Relaxed crystal structures

MnSnF4 (P-1), relaxed in r2SCAN+U:
{"group": "P-1", "cell": {"a": 5.192, "b": 5.552, "c": 6.847, "alpha": 71.22, "beta": 70.49, "gamma": 89.35}, "sites": [["Mn", "1a", 0, 0, 0], ["Mn", "1e", 0.5, 0.5, 0], ["Sn", "2i", 0.2253, 0.7336, 0.5615], ["F", "2i", 0.0246, 0.9883, 0.3095], ["F", "2i", 0.173, 0.4597, 0.3108], ["F", "2i", 0.2303, 0.3664, 0.8691], ["F", "2i", 0.3569, 0.8411, 0.8656]]}

Ca2MnF6 (P42/mnm), relaxed in r2SCAN+U:
{"group": "P4_2/mnm", "cell": {"a": 5.075, "c": 10.419}, "sites": [["Ca", "4e", 0, 0, 0.3339], ["Mn", "2a", 0, 0, 0], ["F", "4f", 0.2961, 0.2961, 0], ["F", "8j", 0.3113, 0.3113, 0.3405]]}

Ca2MnF6 (I4/mmm), relaxed in r2SCAN+U:
{"group": "I4/mmm", "cell": {"a": 3.781, "c": 16.083}, "sites": [["Mn", "2a", 0, 0, 0], ["Ca", "4e", 0, 0, 0.3355], ["F", "8g", 0, 0.5, 0.0794], ["F", "4d", 0, 0.5, 0.25]]}

SrMn2F6 (Pnma), relaxed in r2SCAN+U:
{"group": "Pnma", "cell": {"a": 11.708, "b": 7.907, "c": 5.587}, "sites": [["Sr", "4c", 0.0451, 0.25, 0.5405], ["Mn", "8d", 0.1431, 0.9946, 0.0491], ["F", "8d", 0.9759, 0.0383, 0.2405], ["F", "8d", 0.2026, 0.0657, 0.3913], ["F", "4c", 0.1409, 0.25, 0.9359], ["F", "4c", 0.8843, 0.25, 0.8234]]}
